Relaxed structures: Co(0001) on MgO(001) (rock salt structure)

The metal film is strained to fit the substrate, and the learned potential PET-MAD placed it. DFT then relaxed the substrate's upper half and the film's two nearest planes, with the rest of the film rigid.

The substrate's slab alone (32 Mg and 32 O atoms), relaxed in r2SCAN+rVV10:
64
Lattice="2.9665 2.9665 0 -11.8659 11.8659 0 0 0 25.7156" pbc="T T F"
Mg 0 0 5.54
O -1.483 1.483 5.5
O 1.483 1.483 5.5
Mg -2.966 2.966 5.54
Mg 0 2.966 5.54
O -4.45 4.45 5.5
O -1.483 4.45 5.5
Mg -5.933 5.933 5.54
Mg -2.966 5.933 5.54
O -7.416 7.416 5.5
O -4.45 7.416 5.5
Mg -8.899 8.899 5.54
Mg -5.933 8.899 5.54
O -10.383 10.383 5.5
O -7.416 10.383 5.5
Mg -8.899 11.866 5.54
O 0 0 7.622
Mg -1.483 1.483 7.622
Mg 1.483 1.483 7.622
O -2.966 2.966 7.622
O 0 2.966 7.622
Mg -4.45 4.45 7.622
Mg -1.483 4.45 7.622
O -5.933 5.933 7.622
O -2.966 5.933 7.622
Mg -7.416 7.416 7.622
Mg -4.45 7.416 7.622
O -8.899 8.899 7.622
O -5.933 8.899 7.622
Mg -10.383 10.383 7.622
Mg -7.416 10.383 7.622
O -8.899 11.866 7.622
Mg 0 0 9.72
O -1.483 1.483 9.72
O 1.483 1.483 9.72
Mg -2.966 2.966 9.72
Mg 0 2.966 9.72
O -4.45 4.45 9.72
O -1.483 4.45 9.72
Mg -5.933 5.933 9.72
Mg -2.966 5.933 9.72
O -7.416 7.416 9.72
O -4.45 7.416 9.72
Mg -8.899 8.899 9.72
Mg -5.933 8.899 9.72
O -10.383 10.383 9.72
O -7.416 10.383 9.72
Mg -8.899 11.866 9.72
O 0 0 11.841
Mg -1.483 1.483 11.801
Mg 1.483 1.483 11.801
O -2.967 2.966 11.841
O 0 2.966 11.841
Mg -4.45 4.45 11.801
Mg -1.483 4.45 11.801
O -5.933 5.933 11.841
O -2.967 5.933 11.841
Mg -7.416 7.416 11.801
Mg -4.45 7.416 11.801
O -8.899 8.899 11.841
O -5.933 8.899 11.841
Mg -10.383 10.383 11.801
Mg -7.416 10.383 11.801
O -8.899 11.866 11.841

The strained film alone (56 Co atoms), relaxed in r2SCAN+rVV10:
56
Lattice="2.9665 2.9665 0 -11.8659 11.8659 0 0 0 25.7156" pbc="T T F"
Co -0.046 1.208 13.971
Co -1.741 2.903 13.971
Co 0.59 3.539 13.971
Co -3.436 4.598 13.971
Co -1.105 5.234 13.971
Co -5.131 6.294 13.971
Co -2.8 6.929 13.971
Co -6.826 7.989 13.971
Co -4.495 8.624 13.971
Co -8.521 9.684 13.971
Co -6.191 10.319 13.971
Co -10.217 11.379 13.971
Co -7.886 12.015 13.971
Co -9.581 13.71 13.971
Co -0.393 2.556 15.923
Co 1.938 3.192 15.923
Co -2.088 4.251 15.923
Co 0.243 4.887 15.923
Co -3.783 5.946 15.923
Co -1.452 6.582 15.923
Co -5.478 7.641 15.923
Co -3.147 8.277 15.923
Co -7.173 9.336 15.923
Co -4.843 9.972 15.923
Co -8.869 11.032 15.923
Co -6.538 11.667 15.923
Co -10.564 12.727 15.923
Co -8.233 13.363 15.923
Co -0.049 1.206 17.998
Co -1.744 2.901 17.998
Co 0.587 3.536 17.998
Co -3.439 4.596 17.998
Co -1.108 5.231 17.998
Co -5.134 6.291 17.998
Co -2.803 6.927 17.998
Co -6.829 7.986 17.998
Co -4.498 8.622 17.998
Co -8.524 9.681 17.998
Co -6.194 10.317 17.998
Co -10.22 11.376 17.998
Co -7.889 12.012 17.998
Co -9.584 13.707 17.998
Co -0.402 2.548 20.002
Co 1.929 3.183 20.002
Co -2.097 4.243 20.002
Co 0.234 4.878 20.002
Co -3.792 5.938 20.002
Co -1.461 6.574 20.002
Co -5.487 7.633 20.002
Co -3.156 8.269 20.002
Co -7.183 9.328 20.002
Co -4.852 9.964 20.002
Co -8.878 11.023 20.002
Co -6.547 11.659 20.002
Co -10.573 12.718 20.002
Co -8.242 13.354 20.002
